Relaxed surfaces of LiZnSb (F-43m)

Miller indices refer to the conventional cell with roughly a = 6.2 Å. A slab's termination, or an adsorbate's site, needn't be the most stable one. Unless it was free, the lattice is the bulk crystal's, which may come from another functional.

A (110) slab (7 Li, 7 Sb and 7 Zn atoms), relaxed in r2SCAN:
21
Lattice="4.4857 0 0 0 6.3437 0 0 0 27.737" pbc="T T F"
Sb 2.243 1.594 7.014
Li 0 6.319 7.028
Zn 0 2.798 7.691
Zn 2.243 0.104 9.302
Li 2.243 3.212 9.363
Sb 0 4.831 9.386
Li 0 0.047 11.647
Sb 2.243 1.614 11.62
Zn 0 3.202 11.637
Zn 2.243 0.043 13.869
Li 2.243 3.202 13.869
Sb 0 4.787 13.869
Li 0 0.047 16.09
Sb 2.243 1.614 16.117
Zn 0 3.202 16.1
Zn 2.243 0.104 18.435
Li 2.243 3.212 18.374
Sb 0 4.831 18.351
Zn 0 2.798 20.046
Sb 2.243 1.594 20.723
Li 0 6.319 20.709

A (111) slab (4 Li, 4 Sb and 4 Zn atoms), relaxed in r2SCAN with the first 6 atoms held:
12
Lattice="4.4857 0 0 -2.2428 3.8847 0 0 0 27.0989" pbc="T T F"
Zn 2.243 1.295 10.803
Sb 0 0 11.718
Li 0 2.59 12.634
Zn 0 0 14.465
Sb 0 2.59 15.381
Li 2.243 1.295 16.296
Zn 0 2.59 7.576
Sb 2.243 1.295 7.843
Li 0 0 9.056
Zn 0 2.59 18.199
Sb 2.243 1.295 19.058
Li 0 0 19.93

A (331) slab (10 Li, 10 Sb and 10 Zn atoms), relaxed in r2SCAN with the first 12 atoms held:
30
Lattice="4.4857 0 0 2.2428 9.7763 0 0 0 28.1058" pbc="T T F"
Zn 4.486 4.116 11.506
Sb 2.243 2.573 11.87
Li 4.486 1.029 12.234
Zn 2.243 7.718 12.961
Sb 4.486 6.174 13.325
Li 2.243 4.631 13.689
Zn 2.243 1.544 14.417
Sb 0 0 14.781
Li 4.486 8.233 15.144
Zn 4.486 5.145 15.872
Sb 2.243 3.602 16.236
Li 4.486 2.058 16.6
Sb 2.244 1.518 7.333
Zn 4.487 2.848 7.672
Li 2.244 9.725 7.705
Sb 4.487 5.193 8.875
Zn 2.244 6.501 9.15
Li 2.244 3.521 9.318
Zn 2.243 0.616 9.918
Sb 2.244 8.815 10.34
Li 4.486 7.306 10.863
Zn 2.243 8.791 17.396
Sb 4.485 7.224 17.686
Li 2.242 5.643 18.097
Zn 2.243 2.58 18.83
Sb 4.485 1.018 19.167
Li 4.485 9.34 19.548
Zn 4.485 5.607 19.804
Sb 2.242 4.592 20.72
Li 4.484 2.984 21.035

A (211) slab (10 Li, 10 Sb and 10 Zn atoms), relaxed in r2SCAN with the first 12 atoms held:
30
Lattice="4.4857 0 0 0 10.9876 0 0 0 25.9341" pbc="T T F"
Sb 0 0.916 11.025
Li 0 3.663 11.025
Zn 0 9.156 11.025
Li 2.243 0 12.32
Zn 2.243 5.494 12.32
Sb 2.243 8.241 12.32
Zn 0 1.831 13.615
Sb 0 4.578 13.615
Li 0 7.325 13.615
Sb 2.243 0.916 14.909
Li 2.243 3.663 14.909
Zn 2.243 9.156 14.909
Li 0 1.809 6.004
Sb 2.243 1.013 7.066
Zn 2.243 9.495 7.662
Sb 0 8.259 8.347
Li 0 0.197 8.365
Zn 0 5.731 8.988
Zn 2.243 1.753 9.646
Sb 2.243 4.538 9.665
Li 2.243 7.371 9.754
Sb 0 8.17 16.157
Zn 0 5.353 16.251
Li 0 2.144 16.365
Li 2.243 7.166 17.407
Sb 2.243 4.487 17.546
Zn 0 10.128 17.704
Zn 2.243 1.671 17.782
Li 0 3.8 18.949
Sb 0 1.077 19.193
